Relaxed point defects in Ca2GaSnN (P21/m)

Each is one defect in a periodic cell, named by the atoms that it adds and removes. Nearby atoms may have rearranged, and its site needn't be the most stable one. Unless it was free, the lattice is the bulk crystal's, which may come from another functional.

One N vacancy (Ca20Ga10N9Sn10), relaxed in r2SCAN:
49
Lattice="-4.9744 -4.0045 -7.0772 7.3 -8.0091 -0.36 -14.5999 -4.0045 0.7199" pbc="T T T"
Ga -4.519 -8.932 -6.702
Ga -4.409 -13.062 -6.576
N -2.467 -13.047 -6.579
N -2.581 -8.967 -6.596
Ga -4.52 -5.072 -6.643
Ca -0.249 -8.946 -6.331
Ga -11.743 -12.993 -6.192
N -9.819 -13.021 -6.154
Ga -11.712 -8.995 -6.23
N -9.764 -8.984 -6.206
Ca -7.524 -13.085 -5.933
Ca -7.47 -9.243 -5.876
N -17.18 -9.048 -5.851
Ca -7.496 -4.752 -5.859
Ca -14.849 -9.027 -5.598
Ca -2.99 -10.937 -5.114
Ca -2.929 -7.028 -5.114
Ca -10.197 -11.007 -4.725
Ca -10.083 -7.009 -4.726
Ca -17.55 -7.058 -4.339
Sn 2.25 -9.003 -3.948
Sn -5.08 -8.982 -3.571
Sn -5.077 -5.02 -3.555
Sn 0.107 -10.974 -3.469
Sn 0.153 -7.056 -3.508
Sn -12.383 -8.954 -3.249
Sn -12.373 -5.082 -3.236
Sn -7.114 -11.005 -3.112
Sn -7.163 -6.998 -3.103
Sn -14.589 -7.013 -2.714
Ca 5.27 -8.757 -2.43
Ca -2.015 -5.269 -2.072
Ca -2.091 -9.043 -1.98
Ca -9.36 -8.966 -1.634
Ca -9.376 -5.009 -1.639
Ca 2.551 -6.964 -1.143
N 4.875 -6.922 -0.879
Ca -4.832 -3.006 -0.79
Ca -4.753 -11.032 -0.732
Ca -4.734 -7.049 -0.746
N -2.408 -7.092 -0.506
Ga -0.849 -2.994 -0.527
Ga -0.47 -7.068 -0.441
Ca -12.062 -6.988 -0.422
N -9.726 -6.984 -0.158
Ga -7.79 -10.966 -0.07
Ga -7.793 -6.99 -0.114
N -9.732 -3.033 -0.15
Ga -7.806 -3.018 -0.14
